Relaxed structures: amorphous SiO2/HfO2 with an oxide layer of 75% Ba and 25% In

Each slab has the added oxide between SiO2 below and HfO2 above. Learned potentials melted, quenched and relaxed it. DFT then relaxed only its middle, for up to 12 steps.

A slab (Ba6Hf24In2O105Si24), relaxed in r2SCAN:
161
Lattice="10.5 0 0 0 10.5 0 0 0 29" pbc="T T F"
O 8.869 8.301 5.08
O 10.175 5.834 5.201
O 0.759 0.532 5.337
O 6.502 7.397 5.327
O 6.655 10.052 5.33
O 0.396 3.266 5.383
O 6.299 2.237 5.466
O 8.28 4 5.481
O 0.887 8.255 5.641
Si 7.415 8.677 5.724
Si 10.03 7.358 5.767
Si 9.808 4.388 5.875
O 5.803 4.938 5.879
Si 6.811 3.659 6.073
Si 0.844 1.93 6.188
Si 6.358 0.833 6.311
Si 0.954 9.727 6.323
Si 6.037 6.415 6.522
O 2.39 1.992 6.751
O 4.859 0.7 7.027
O 2.43 9.941 6.991
O 7.738 0.859 7.209
O 4.779 7.23 7.164
O 9.678 7.114 7.331
O 10.159 9.803 7.345
O 10.222 1.77 7.387
O 7.6 8.695 7.366
Si 3.263 0.778 7.461
O 9.866 4.404 7.49
O 6.827 3.411 7.669
O 7.197 6.24 7.681
Si 9.21 0.554 7.856
Si 8.287 7.394 8.099
O 2.878 5.903 8.231
O 4.265 3.652 8.488
Si 3.914 7.117 8.507
O 1.547 3.83 8.676
Si 5.784 3.208 8.915
O 3.13 0.983 9.012
Si 0.001 4.217 8.957
Si 2.965 4.466 9.047
O 2.948 8.334 9.02
O 8.985 0.663 9.477
O 5.863 1.68 9.561
O 8.753 7.663 9.607
O 5.045 7.01 9.694
O 9.936 3.019 9.829
O 10.263 5.574 9.843
O 6.186 4.235 10.083
O 5.621 9.566 10.355
Si 2.65 0.973 10.512
Si 9.976 7.008 10.514
Si 2.347 8.509 10.521
Si 9.225 1.829 10.649
O 3.065 4.496 10.675
O 0.941 7.722 10.685
Si 5.561 0.64 10.794
O 1.915 10.057 10.826
Si 5.208 8.071 10.916
O 1.794 2.192 11.039
O 7.94 2.683 11.229
O 4.045 0.993 11.328
Si 6.901 3.892 11.483
O 3.646 8.179 11.503
Si 2.245 3.626 11.841
O 7.764 5.216 11.885
O 6.436 7.591 11.89
O 9.814 1.169 11.979
O 9.238 7.242 11.966
O 6.262 0.865 12.219
O 0.969 4.341 12.388
Si 7.742 6.72 12.483
O 5.959 3.587 12.72
O 3.209 2.994 12.986
Hf 4.832 1.967 13.444
Ba 8.107 10.041 13.4
Ba 1.435 0.513 13.562
Ba 9.5 3.675 13.67
O 3.873 0.292 14.091
O 7.778 6.798 14.065
O 4.507 7.301 15.024
O 8.326 1.761 15.114
O 10.046 9.963 15.147
O 5.413 2.599 15.207
In 4.621 9.299 15.295
O 0.669 2.249 15.44
O 6.439 10.24 15.361
O 2.537 4.568 15.533
Ba 5.994 5.225 15.487
O 1.696 8.099 16.034
In 2.961 6.455 16.133
Ba 9.635 7.376 16.084
O 9.715 4.508 16.209
Hf 9.819 1.014 16.255
Hf 6.626 1.501 16.362
Hf 1.272 3.754 16.736
O 3.782 9.453 17.218
O 8.233 0.714 17.541
O 7.159 3.319 17.477
O 4.376 5.778 17.594
O 7.858 6.102 17.631
O 0.818 0.375 17.651
O 1.122 5.596 17.663
Hf 1.798 9.122 17.709
O 5.266 1.01 17.793
Hf 8.801 4.284 17.911
O 2.272 2.814 18.249
O 10.17 2.813 18.314
O 0.263 8.089 18.431
O 8.267 8.683 18.831
Hf 4.593 10.029 18.971
Ba 4.707 3.227 19.087
O 2.737 7.955 19.138
O 5.642 8.213 19.147
Hf 8.097 0.005 19.326
Hf 1.056 1.573 19.273
Hf 4.335 6.676 19.337
Hf 0.992 6.538 19.372
Hf 7.621 6.953 19.388
O 2.757 0.286 19.697
O 9.52 5.692 19.727
O 6.111 5.616 19.901
O 6.229 0.265 19.972
O 9.896 0.433 19.959
O 2.739 5.486 19.97
O 0.957 1.633 21.533
O 4.46 1.629 21.533
O 7.965 1.632 21.537
O 0.961 6.884 21.545
O 4.463 6.879 21.542
O 7.968 6.881 21.541
O 0.964 4.357 21.741
O 4.46 4.353 21.731
O 7.965 4.355 21.736
O 0.965 9.604 21.733
O 4.465 9.602 21.727
O 7.969 9.604 21.731
Hf 2.715 0.219 22.013
Hf 6.216 0.22 22.016
Hf 9.716 0.223 22.019
Hf 2.713 5.471 22.029
Hf 6.213 5.47 22.022
Hf 9.715 5.473 22.03
Hf 0.962 2.881 23.123
Hf 4.461 2.881 23.118
Hf 7.963 2.884 23.123
Hf 0.965 8.137 23.128
Hf 4.466 8.135 23.123
Hf 7.967 8.136 23.124
O 2.71 1.588 23.484
O 6.212 1.588 23.489
O 9.713 1.591 23.494
O 6.209 4.03 23.546
O 2.715 6.842 23.499
O 6.218 6.84 23.494
O 9.714 6.843 23.503
O 2.718 9.285 23.547
O 6.216 9.282 23.545
O 2.714 4.03 23.556
O 9.712 4.032 23.555
O 9.716 9.287 23.551

A slab (Ba6Hf24In2O105Si24), relaxed in r2SCAN:
161
Lattice="10.5 0 0 0 10.5 0 0 0 29" pbc="T T F"
O 4.819 0.511 5.013
O 2.461 5.691 5.177
O 5.513 8.206 5.165
O 2.208 0.648 5.341
O 7.657 6.452 5.319
O 1.726 8.403 5.28
O 7.354 10.024 5.281
O 10.147 10.12 5.254
O 3.628 3.132 5.368
O 5.112 5.533 5.354
O 10.402 6.494 5.547
Si 5.764 9.775 5.609
Si 3.611 1.467 5.69
Si 3.704 4.766 5.78
Si 6.106 6.777 5.757
Si 1.471 6.856 5.815
Si 1.202 9.896 5.76
Si 8.765 9.824 6.098
Si 8.962 6.721 6.289
O 8.879 8.307 6.694
O 5.441 9.821 7.216
O 8.666 0.412 7.288
O 3.866 1.414 7.291
O 8.414 3.063 7.436
O 3.632 4.993 7.401
O 1.766 6.825 7.424
O 6.324 6.992 7.363
O 1.096 9.805 7.364
O 8.94 5.704 7.569
Si 5.03 0.634 8.107
Si 7.987 1.631 8.085
O 6.371 1.542 8.158
Si 3.048 6.274 8.245
Si 8.961 4.293 8.366
O 4.09 7.516 8.444
O 0.04 3.918 8.726
Si 5.627 7.121 8.797
Si 1.003 10.326 8.911
O 1.014 1.471 9.274
O 6.263 8.435 9.489
O 2.239 9.478 9.542
O 10.108 9.797 9.517
O 4.555 0.554 9.643
O 5.646 5.792 9.623
O 8.382 1.275 9.67
O 2.305 6.013 9.67
O 8.271 4.436 9.832
Si 0.802 2.999 9.885
Ba 5.693 3.466 10.224
O 2.243 3.466 10.53
O 10.231 6.076 10.525
Si 9.08 0.01 10.574
Si 1.283 6.407 10.845
Si 6.562 8.679 11.043
Si 2.66 8.859 10.978
O 8.114 9.207 11.034
O 10.257 3.403 11.144
Si 9.32 4.802 11.101
O 3.802 7.725 11.21
Si 4.538 0.434 11.324
O 1.312 7.979 11.387
O 5.74 9.909 11.64
O 4.16 5.034 11.712
O 3.124 10.191 11.778
O 9.783 0.452 11.91
O 6.244 7.289 11.873
O 4.766 1.844 11.978
Si 2.696 4.244 11.99
O 1.66 5.525 12.143
Si 4.677 6.643 12.122
O 8.649 5.283 12.429
Ba 9.461 7.873 12.984
O 2.5 3.293 13.228
Ba 10.481 2.195 13.607
O 4.481 6.614 13.677
O 7.493 9.075 14.338
O 4.635 9.764 14.365
O 8.408 3.213 14.515
Ba 4.29 1.988 14.68
Ba 7.014 5.531 14.75
Si 6.023 9.399 15.07
Ba 3.186 7.851 15.423
O 10.183 7.688 15.721
O 5.598 3.867 15.795
O 6.369 0.337 15.933
O 9.711 0.537 15.863
O 5.808 7.969 15.89
In 8.038 1.927 15.956
In 8.765 9.193 16.04
O 1.865 9.652 17.415
O 4.358 5.956 17.506
O 4.394 2.166 17.565
O 1.598 2.364 17.592
O 9.565 2.484 17.569
O 9.56 5.603 17.587
O 1.605 5.741 17.57
O 6.876 5.787 17.603
O 6.935 2.283 17.693
Hf 5.503 4.104 17.736
O 7.289 9.129 17.667
O 4.548 9.341 17.686
Hf 0.366 0.605 17.848
Hf 0.19 7.3 17.787
O 9.918 9.237 17.887
Hf 5.592 0.565 18.03
Hf 5.655 7.555 17.963
Hf 0.31 4.04 18.093
Hf 2.98 2.293 19.126
Hf 2.986 5.876 19.108
Hf 2.958 9.355 19.107
O 4.025 4.079 19.211
Hf 8.161 5.715 19.184
O 9.377 0.626 19.317
Hf 8.246 2.341 19.254
Hf 8.406 9.251 19.307
O 9.354 7.391 19.362
O 1.553 7.599 19.449
O 4.096 7.587 19.385
O 4.093 0.572 19.468
O 6.849 0.511 19.633
O 1.541 0.576 19.592
O 1.563 4.048 19.647
O 6.8 4.033 19.586
O 9.387 4.039 19.57
O 6.843 7.528 19.655
O 2.698 2.296 21.285
O 7.951 2.296 21.303
O 2.693 5.794 21.285
O 7.946 5.8 21.303
O 2.699 9.309 21.287
O 7.954 9.306 21.304
O 0.168 2.296 21.49
O 5.425 2.298 21.496
O 0.166 5.795 21.486
O 5.42 5.8 21.489
O 0.171 9.298 21.491
O 5.426 9.301 21.495
Hf 1.286 0.548 21.772
Hf 6.54 0.549 21.789
Hf 1.282 4.046 21.769
Hf 6.536 4.049 21.785
Hf 1.28 7.547 21.768
Hf 6.535 7.549 21.786
Hf 3.945 2.297 22.876
Hf 9.203 2.294 22.886
Hf 3.944 5.797 22.874
Hf 9.2 5.794 22.885
Hf 3.948 9.301 22.874
Hf 9.205 9.296 22.886
O 2.655 0.553 23.247
O 2.651 4.049 23.242
O 2.651 7.55 23.237
O 5.095 0.548 23.308
O 7.909 0.548 23.265
O 10.352 0.545 23.306
O 7.904 4.047 23.259
O 10.348 4.045 23.304
O 5.091 4.051 23.303
O 5.09 7.548 23.305
O 7.905 7.549 23.26
O 10.348 7.542 23.302

A slab (Ba6Hf24In2O105Si24), relaxed in r2SCAN:
161
Lattice="10.5 0 0 0 10.5 0 0 0 29" pbc="T T F"
O 3.032 5.545 5.083
O 1.016 7.548 5.117
O 3.666 2.724 5.16
O 10.329 9.98 5.308
O 8.821 7.913 5.384
O 4.324 0.111 5.544
O 6.169 8.656 5.508
O 1.853 0.997 5.691
O 6.963 6.157 5.748
O 3.54 8.05 5.745
O 9.912 2.078 5.804
Si 3.625 4.202 5.849
Si 2.386 6.914 5.765
Si 10.304 8.427 5.786
Si 3.38 1.358 6.011
Si 0.332 0.782 6.127
Si 7.364 7.682 6.051
Si 4.714 9.126 6.089
O 7.902 3.769 6.236
O 5.187 4.408 6.217
O 10.488 4.592 6.528
Si 6.7 4.818 6.594
Si 9.413 3.357 6.672
O 2.556 3.998 7.073
O 1.871 6.428 7.248
O 10.494 8.426 7.416
Si 1.29 4.928 7.484
O 3.558 1.579 7.618
O 0.295 0.471 7.73
O 7.48 7.823 7.651
O 4.841 9.188 7.69
O 9.469 2.91 8.232
O 6.757 5.049 8.205
Si 10.331 9.633 8.506
O 4.723 3.605 8.832
O 4.751 6.498 8.769
Si 4.244 2.041 9.048
O 0.835 4.648 9.031
Si 5.428 5.027 9.113
Si 4.84 8.231 9.053
Si 7.777 8.331 9.129
O 8.783 9.62 9.066
Si 10.103 3.641 9.516
O 5.464 1.213 9.591
O 0.838 9.339 9.714
O 6.316 8.538 9.781
O 8.564 7.188 9.971
O 3.655 8.403 10.058
O 3.086 2.23 10.215
O 9.011 4.573 10.29
O 0.08 2.418 10.399
O 5.639 5.049 10.742
Si 8.821 6.008 11.018
Ba 2.974 6.319 11.032
Si 1.197 9.734 11.231
O 2.562 0.006 11.485
Ba 6.672 1.526 11.708
Si 2.96 1.578 11.706
O 10.491 0.174 11.805
O 10.19 6.282 11.833
Si 0.083 1.813 11.921
O 7.644 5.939 12.142
O 1.288 8.345 12.064
Si 6.108 5.325 12.293
O 1.598 2.245 12.415
O 4.215 1.652 12.671
O 9.361 2.398 12.719
Si 0.526 7.202 12.933
O 6.196 3.878 13.04
O 5.14 6.317 13.074
O 1.645 6.181 13.442
O 10.008 7.795 14.016
Ba 10.165 4.323 14.099
O 6.827 1.902 14.531
Si 6.611 3.539 14.654
O 7.804 4.582 14.941
Ba 7.421 7.351 14.92
O 0.94 0.805 14.993
Ba 3.792 0.854 15.197
Ba 3.469 6.014 15.27
In 0.286 9.349 15.316
O 1.705 3.278 15.73
O 5.382 3.788 15.701
O 2.116 8.624 15.8
O 8.821 9.448 15.886
O 5.84 9.536 15.874
In 7.421 0.529 15.954
Si 0.644 2.05 15.963
O 9.589 2.544 16.039
O 7.174 2.199 17.428
O 0.978 1.768 17.525
O 3.941 7.505 17.509
O 7.318 7.55 17.542
O 3.83 2.263 17.597
O 0.146 7.389 17.55
O 0.262 4.521 17.742
O 3.735 4.815 17.663
O 7.274 4.758 17.721
O 0.316 9.87 17.714
O 3.764 10.057 17.721
Hf 5.502 3.539 17.845
Hf 8.908 3.537 17.81
Hf 2.124 8.683 17.837
Hf 5.544 8.853 17.881
O 7.374 10.095 17.911
Hf 2.135 3.47 18.037
Hf 9.066 8.716 18.065
O 9.155 2.026 19.108
Hf 0.262 6.075 19.142
Hf 0.412 0.77 19.231
Hf 3.819 0.937 19.229
Hf 3.848 6.194 19.192
Hf 7.277 6.179 19.197
Hf 7.303 1.01 19.284
O 2.055 7.241 19.272
O 5.585 2.114 19.402
O 5.578 7.342 19.407
O 9.021 7.272 19.496
O 2.114 2.097 19.584
O 9.018 4.742 19.612
O 2.054 4.78 19.647
O 5.513 4.787 19.59
O 2.07 10.003 19.632
O 5.547 10.067 19.629
O 9.146 10.027 19.697
O 0.313 0.67 21.325
O 3.82 0.672 21.32
O 7.323 0.666 21.329
O 0.309 5.918 21.325
O 3.818 5.917 21.321
O 7.315 5.917 21.325
O 0.313 3.393 21.514
O 3.816 3.396 21.514
O 7.314 3.389 21.514
O 0.317 8.646 21.516
O 3.821 8.647 21.505
O 7.323 8.642 21.516
Hf 2.064 4.513 21.807
Hf 5.567 4.514 21.808
Hf 9.062 4.512 21.807
Hf 2.07 9.765 21.803
Hf 5.574 9.765 21.803
Hf 9.07 9.765 21.814
Hf 0.316 1.929 22.906
Hf 3.817 1.93 22.903
Hf 7.316 1.928 22.909
Hf 0.314 7.179 22.905
Hf 3.817 7.182 22.898
Hf 7.316 7.177 22.907
O 2.072 0.641 23.27
O 5.568 0.641 23.272
O 9.071 0.64 23.286
O 2.065 3.082 23.334
O 5.565 3.082 23.338
O 9.064 3.08 23.334
O 2.065 5.893 23.271
O 5.567 5.891 23.277
O 9.064 5.888 23.277
O 2.071 8.332 23.328
O 5.565 8.333 23.328
O 9.067 8.33 23.341

A slab (Ba6Hf24In2O105Si24), relaxed in r2SCAN:
161
Lattice="10.5 0 0 0 10.5 0 0 0 30" pbc="T T F"
O 9.397 2.346 5.427
O 8.346 4.826 5.434
O 0.727 4.237 5.461
Si 9.644 3.925 5.829
O 1.41 1.772 5.897
O 10.32 10.194 5.918
O 6.551 6.678 6.041
O 3.377 3.662 6.105
Si 10.37 1.303 6.213
Si 1.814 3.294 6.307
O 2.364 9.515 6.422
Si 7.235 5.285 6.551
O 4.699 8.564 6.646
O 6.019 4.172 6.696
Si 0.819 9.331 6.873
O 4.219 6.012 6.966
Si 5.361 7.169 7.033
Si 4.443 4.417 7.088
O 0.429 7.787 7.201
O 9.6 4.135 7.416
Si 3.451 9.07 7.55
O 9.992 1.498 7.795
O 1.483 3.366 7.905
O 7.773 5.666 8.06
O 2.749 7.837 8.388
O 0.869 9.965 8.373
Si 0.24 4.218 8.535
Si 1.226 7.245 8.55
O 4.112 3.984 8.613
O 0.948 5.666 8.646
O 5.928 7.349 8.561
O 4.053 10.207 8.553
Si 10.428 0.563 9.048
Si 7.176 6.566 9.255
O 6.402 9.732 9.496
O 9.103 10.233 9.464
O 10.018 4.012 9.942
O 8.274 7.551 9.992
O 0.73 7.813 9.972
Si 4.843 9.902 9.97
O 0.532 1.403 10.232
Si 3.965 3.769 10.223
Si 7.703 10.371 10.205
O 7.424 1.444 10.434
O 6.731 5.585 10.447
O 2.714 2.79 10.643
O 5.388 3.13 10.671
O 4.211 8.703 10.86
O 4.897 0.686 10.969
Si 6.067 1.809 11.228
O 3.842 5.067 11.173
Si 1.411 2.123 11.393
Si 10.112 4.458 11.501
Si 0.733 7.428 11.523
Si 8.403 8.064 11.553
O 7.848 9.582 11.638
O 0.424 5.851 11.727
Si 7.231 5.484 11.991
O 0.497 3.276 12.139
O 8.603 4.593 12.09
O 9.929 8.215 12.138
O 2.023 7.998 12.275
Si 3.66 8.302 12.374
O 1.705 1.055 12.517
O 7.638 6.998 12.477
Si 4.374 5.28 12.749
O 6.394 1.845 12.783
O 6.006 4.939 12.843
O 4.271 6.9 12.88
O 3.949 9.465 13.423
Ba 3.824 1.664 13.641
O 3.661 4.373 13.83
Ba 10.29 0.064 13.967
Si 7.094 1.455 14.278
O 8.651 1.861 14.354
O 6.912 10.354 14.486
In 5.147 9.467 15.209
O 6.195 2.342 15.275
O 6.074 7.6 15.274
O 3.68 0.632 16.038
O 10.485 9.578 16.355
Ba 8.259 3.491 16.489
Ba 1.355 7.147 16.488
Ba 8.184 8.137 16.503
O 3.65 8.441 16.544
Ba 4.284 3.166 16.633
In 4.902 6.676 16.588
O 9.813 5.523 17.021
O 6.299 5.123 17.2
O 3.3 5.512 17.245
O 5.847 9.818 17.354
Hf 3.693 10.06 17.763
Hf 0.074 9.953 18.308
O 1.174 1.151 18.494
O 4.945 1.601 18.564
O 7.967 1.818 18.562
O 10.345 7.821 18.556
O 8.504 9.762 18.613
O 2.025 9.081 18.699
O 4.915 6.977 18.812
O 8.058 6.973 18.821
Hf 6.625 0.262 18.951
Hf 9.849 5.65 18.958
Hf 6.56 5.636 19.14
Hf 3.301 5.495 19.242
O 1.402 6.039 19.173
O 2.823 3.549 19.443
O 10.38 3.693 19.564
O 8.101 4.483 19.56
O 4.516 9.843 19.606
O 5.09 4.447 19.901
Hf 1.275 2.303 20.088
Hf 1.228 7.879 20.24
Hf 4.617 2.517 20.297
Hf 8.517 2.653 20.261
Hf 8.607 8.36 20.259
O 6.811 9.328 20.449
Hf 5.066 8.191 20.471
O 10.372 9.379 20.467
O 6.56 1.688 20.746
O 10.033 1.492 20.848
O 9.99 6.759 20.847
O 3.175 7.014 20.772
O 3.023 1.452 20.878
O 6.535 6.771 20.895
O 1.32 2.745 22.473
O 4.826 2.742 22.47
O 8.326 2.743 22.471
O 1.318 7.997 22.485
O 4.825 7.993 22.482
O 8.326 7.995 22.484
O 1.327 0.217 22.671
O 4.827 0.215 22.668
O 8.328 0.215 22.671
O 1.328 5.47 22.678
O 4.828 5.468 22.674
O 8.329 5.468 22.676
Hf 3.077 1.331 22.954
Hf 6.579 1.33 22.954
Hf 10.077 1.333 22.956
Hf 3.077 6.583 22.968
Hf 6.579 6.582 22.967
Hf 10.077 6.586 22.971
Hf 1.328 3.994 24.06
Hf 4.828 3.993 24.056
Hf 8.329 3.992 24.059
Hf 1.326 9.25 24.066
Hf 4.827 9.248 24.063
Hf 8.327 9.248 24.065
O 3.076 2.7 24.424
O 6.577 2.699 24.426
O 10.076 2.7 24.431
O 3.075 7.954 24.438
O 6.576 7.953 24.439
O 10.075 7.954 24.446
O 3.081 5.14 24.491
O 6.578 5.139 24.489
O 10.079 5.141 24.492
O 3.078 10.396 24.485
O 6.576 10.395 24.485
O 10.078 10.397 24.488

A slab (Ba6Hf24In2O105Si24), relaxed in r2SCAN:
161
Lattice="10.5 0 0 0 10.5 0 0 0 30" pbc="T T F"
O 6.332 1.3 5.439
O 9.19 0.723 5.46
O 3.861 0.31 5.603
O 1.359 10.039 5.686
O 3.289 8.157 5.866
O 3.444 5.372 6.019
Si 7.74 1.018 6.214
Si 2.856 9.693 6.249
Si 10.483 0.13 6.331
Si 4.929 1.329 6.293
O 4.402 2.863 6.373
Si 3.821 6.833 6.646
O 5.456 6.79 6.663
O 7.414 4.981 6.932
O 1.947 3.514 7.018
Si 3.469 4.04 6.969
O 8.003 7.577 7.029
O 7.447 10.14 6.996
O 0.426 1.409 7.201
O 7.867 2.301 7.2
O 9.841 3.925 7.167
O 9.927 9.384 7.205
Si 6.879 6.454 7.357
Si 0.567 2.962 7.593
Si 8.284 3.799 7.628
Si 8.409 9.022 7.634
O 5.157 0.792 7.827
O 3.045 9.826 7.879
O 3.082 6.84 8.124
O 3.98 4.497 8.474
O 5.314 8.679 8.647
Si 4.472 10.071 8.652
O 6.716 6.516 8.976
O 0.556 2.949 9.211
O 8.104 3.951 9.22
O 8.279 9.181 9.226
Si 3.493 5.793 9.312
Si 5.752 7.562 9.752
O 4.284 0.019 10.202
O 2.479 5.109 10.302
O 4.503 6.669 10.278
O 2.404 1.757 10.658
Si 0.905 2.348 10.66
Si 7.895 4.012 10.836
Si 7.971 9.017 10.779
O 0.458 6.329 11.01
O 6.482 8.348 10.966
O 10.469 1.11 11.158
O 8.44 2.592 11.339
Si 3.462 0.789 11.39
O 8.673 5.322 11.365
O 7.995 10.479 11.438
Si 1.449 5.136 11.531
O 9.023 8.032 11.462
O 0.732 3.65 11.624
O 6.489 4.17 11.613
Si 9.576 6.559 11.786
Si 9.018 1.208 11.892
O 4.431 1.681 12.343
O 2.794 10.114 12.3
O 2.012 5.434 12.958
Si 6.357 4.63 13.235
O 4.767 4.149 13.445
O 6.388 6.235 13.371
O 9.863 6.501 13.389
Ba 3.959 6.814 13.377
O 8.986 1.139 13.467
O 1.474 8.249 13.547
Si 4.105 2.666 13.699
Si 2.284 9.668 13.793
Ba 6.406 0.118 13.959
O 2.578 2.708 14.095
Si 0.19 7.609 14.341
O 7.287 4.014 14.395
O 1.326 0.151 14.564
Ba 0.462 4.044 14.599
O 9.517 8.669 14.653
O 3.625 9.374 14.687
O 4.937 1.94 14.881
In 9.816 0.171 15.132
Ba 7.849 6.659 15.525
O 0.589 6.718 15.606
O 6.331 8.712 15.801
O 10.37 2.037 15.996
O 7.914 0.594 16.13
O 3.769 6.807 16.056
Ba 2.66 1.397 16.44
Hf 4.421 8.624 16.515
Ba 6.256 3.029 16.712
O 1.757 4.441 17.026
O 5.09 0.128 17.117
In 2.025 6.597 17.176
O 10.17 10.245 17.366
Hf 6.901 9.955 17.478
Hf 9.526 1.706 17.679
O 8.791 3.66 17.793
O 8.173 8.065 17.807
O 3.063 8.785 18.009
O 5.558 8.221 18.351
O 7.522 1.403 18.47
O 0.578 7.562 18.469
O 3.759 2.874 18.59
O 0.741 2.231 18.711
Hf 9.673 8.952 18.805
Hf 2.03 3.981 18.892
O 2.519 5.863 19.291
O 7.358 5.625 19.42
Hf 8.808 4.32 19.599
Hf 7.039 7.561 19.647
O 7.627 9.592 19.562
O 0.174 4.91 19.814
Hf 3.987 9.01 19.789
O 5.317 0.178 20.031
O 9.82 0.192 19.986
O 2.692 0.261 20.041
Hf 4.17 1.827 20.261
Hf 0.927 6.782 20.291
Hf 7.374 0.973 20.399
Hf 0.961 1.158 20.406
O 9.491 7.774 20.572
O 5.977 2.567 20.746
O 8.982 2.647 20.678
O 2.293 2.801 20.792
O 2.372 8.138 20.786
O 5.559 8.061 20.831
O 0.582 1.492 22.428
O 4.079 1.493 22.43
O 7.581 1.492 22.429
O 0.583 6.743 22.432
O 4.08 6.742 22.433
O 7.578 6.744 22.433
O 0.58 4.014 22.621
O 4.08 4.014 22.625
O 7.581 4.014 22.623
O 0.58 9.264 22.623
O 4.083 9.266 22.622
O 7.579 9.264 22.626
Hf 2.329 2.896 22.913
Hf 5.83 2.897 22.914
Hf 9.33 2.896 22.913
Hf 2.331 8.147 22.916
Hf 5.829 8.145 22.919
Hf 9.33 8.146 22.918
Hf 0.581 0.231 24.009
Hf 4.082 0.231 24.011
Hf 7.581 0.23 24.012
Hf 0.581 5.48 24.011
Hf 4.08 5.48 24.014
Hf 7.58 5.48 24.012
O 2.329 1.52 24.386
O 5.831 1.514 24.381
O 9.33 1.516 24.382
O 2.328 4.329 24.44
O 5.831 4.325 24.443
O 9.331 4.327 24.441
O 2.33 6.771 24.389
O 5.827 6.765 24.388
O 9.331 6.767 24.386
O 2.332 9.58 24.439
O 5.83 9.574 24.448
O 9.331 9.576 24.444

A slab (Ba6Hf24In2O105Si24), relaxed in r2SCAN:
161
Lattice="10.5 0 0 0 10.5 0 0 0 30" pbc="T T F"
O 3.067 4.83 5.418
O 5.625 4.54 5.538
O 4.667 7.1 5.486
O 2.52 8.545 5.613
O 5.421 1.825 5.799
O 1.335 2.779 5.827
Si 4.436 5.567 5.932
O 0.04 7.7 5.948
O 4.965 9.688 5.931
O 0.708 10.421 5.87
O 9.241 5.176 6.058
Si 4.02 8.399 6.222
O 3.071 0.876 6.319
O 7.597 3.036 6.297
Si 1.106 8.886 6.33
Si 1.522 1.25 6.433
Si 5.995 3.208 6.403
Si 2.011 4.146 6.46
Si 4.64 0.647 6.564
Si 10.241 6.297 6.726
O 1.077 5.396 6.914
Si 8.636 4.002 7.028
O 4.352 5.691 7.553
O 9.753 3.099 7.769
O 2.792 3.655 7.813
O 5.402 3.393 7.927
O 3.855 8.33 7.852
O 1.115 1.322 7.978
O 1.316 8.785 7.957
O 5.012 0.699 8.149
O 9.558 6.74 8.145
O 7.817 4.798 8.184
Si 4.153 4.334 8.412
Si 10.461 2.067 8.787
Si 2.661 8.774 8.874
Si 8.626 5.834 9.114
O 9.517 0.962 9.482
O 3.077 10.147 9.605
Si 4.575 0.375 9.692
O 4.054 4.704 9.948
O 2.43 7.63 9.942
O 0.691 2.918 9.973
O 9.464 4.902 10.148
O 7.645 6.65 10.094
O 5.61 9.726 10.254
O 4.479 1.558 10.732
O 1.459 5.33 10.732
Si 0.279 4.267 10.773
O 8.152 9.765 10.939
Si 9.326 0.351 10.976
Si 2.031 6.763 11.198
Si 4.245 5.022 11.535
Si 6.646 9.513 11.476
O 0.168 10.138 11.539
O 5.841 5.377 11.649
Si 7.033 6.468 11.592
O 8.895 1.655 11.889
O 6.438 7.937 11.947
O 3.429 6.418 11.982
O 0.936 7.478 12.123
Ba 2.339 1.624 12.31
O 0.083 3.749 12.302
O 3.79 3.833 12.443
O 8.087 6.023 12.732
Si 0.689 9.044 12.726
O 6.324 10.328 12.809
Ba 5.874 2.457 12.912
Si 9.539 2.678 13.007
O 2.165 9.548 13.081
O 8.303 3.56 13.557
Ba 4.444 8.748 13.723
O 10.088 8.789 13.833
O 10.319 1.806 14.064
Si 7.976 5.105 14.115
O 3.941 1.465 14.363
O 6.452 4.967 14.61
Ba 0.787 6.26 14.965
O 8.955 5.615 15.244
Ba 8.497 9.938 15.315
Si 4.184 0.848 15.787
O 1.347 3.874 15.852
O 5.532 10.427 15.918
O 0.315 0.041 16.106
In 0.167 2.136 16.129
O 3.148 10.05 16.087
O 5.634 7.657 16.197
O 4.015 4.849 16.288
In 5.828 5.628 16.434
O 8.693 2.435 16.716
O 4.151 1.876 17.075
Hf 2.834 3.591 17.117
O 0.122 7.819 17.098
Hf 4.627 8.97 17.224
Hf 1.42 9.468 17.279
O 2.953 7.995 17.643
O 1.446 2.035 17.826
Hf 8.035 3.292 18.309
O 6.761 5.16 18.349
Hf 9.72 6.979 18.625
O 5.902 9.77 18.605
O 9.608 4.976 18.737
O 3.127 10.356 18.749
O 2.64 4.662 18.762
O 0.305 10.206 18.827
O 6.378 2.387 18.904
Hf 4.927 1.097 19.112
O 8.403 8.251 19.432
Hf 1.709 1.142 19.573
O 9.07 2.597 19.782
O 3.528 2.223 19.942
O 0.388 7.639 20.009
O 5.809 7.435 20.241
Hf 6.413 5.603 20.3
Ba 2.965 7.784 20.402
Hf 6.641 9.253 20.459
Hf 10.003 9.391 20.526
O 1.144 2.775 20.637
Hf 2.83 4.025 20.572
Hf 10.066 4.077 20.595
O 5.128 0.047 20.911
O 4.624 5.089 20.98
O 8.246 5.259 21.041
O 8.259 10.312 21.044
O 1.27 5.278 21.092
O 1.183 10.381 21.123
O 3 3.924 22.708
O 6.5 3.925 22.706
O 10.003 3.926 22.707
O 3 9.175 22.706
O 6.502 9.176 22.703
O 10.002 9.176 22.705
O 3.002 1.202 22.9
O 6.501 1.202 22.899
O 10.003 1.203 22.899
O 3.002 6.451 22.903
O 6.503 6.452 22.899
O 10.002 6.453 22.9
Hf 1.251 0.09 23.19
Hf 4.751 0.089 23.189
Hf 8.252 0.09 23.188
Hf 1.251 5.339 23.192
Hf 4.752 5.338 23.191
Hf 8.252 5.339 23.191
Hf 3.002 2.674 24.291
Hf 6.502 2.674 24.29
Hf 10.003 2.675 24.289
Hf 3.003 7.925 24.29
Hf 6.503 7.925 24.287
Hf 10.002 7.926 24.29
O 1.253 1.527 24.714
O 4.752 1.529 24.714
O 8.251 1.527 24.713
O 1.249 3.969 24.666
O 4.751 3.97 24.666
O 8.252 3.968 24.663
O 1.252 6.778 24.715
O 4.753 6.78 24.713
O 8.252 6.778 24.715
O 1.25 9.22 24.663
O 4.753 9.22 24.663
O 8.25 9.219 24.66
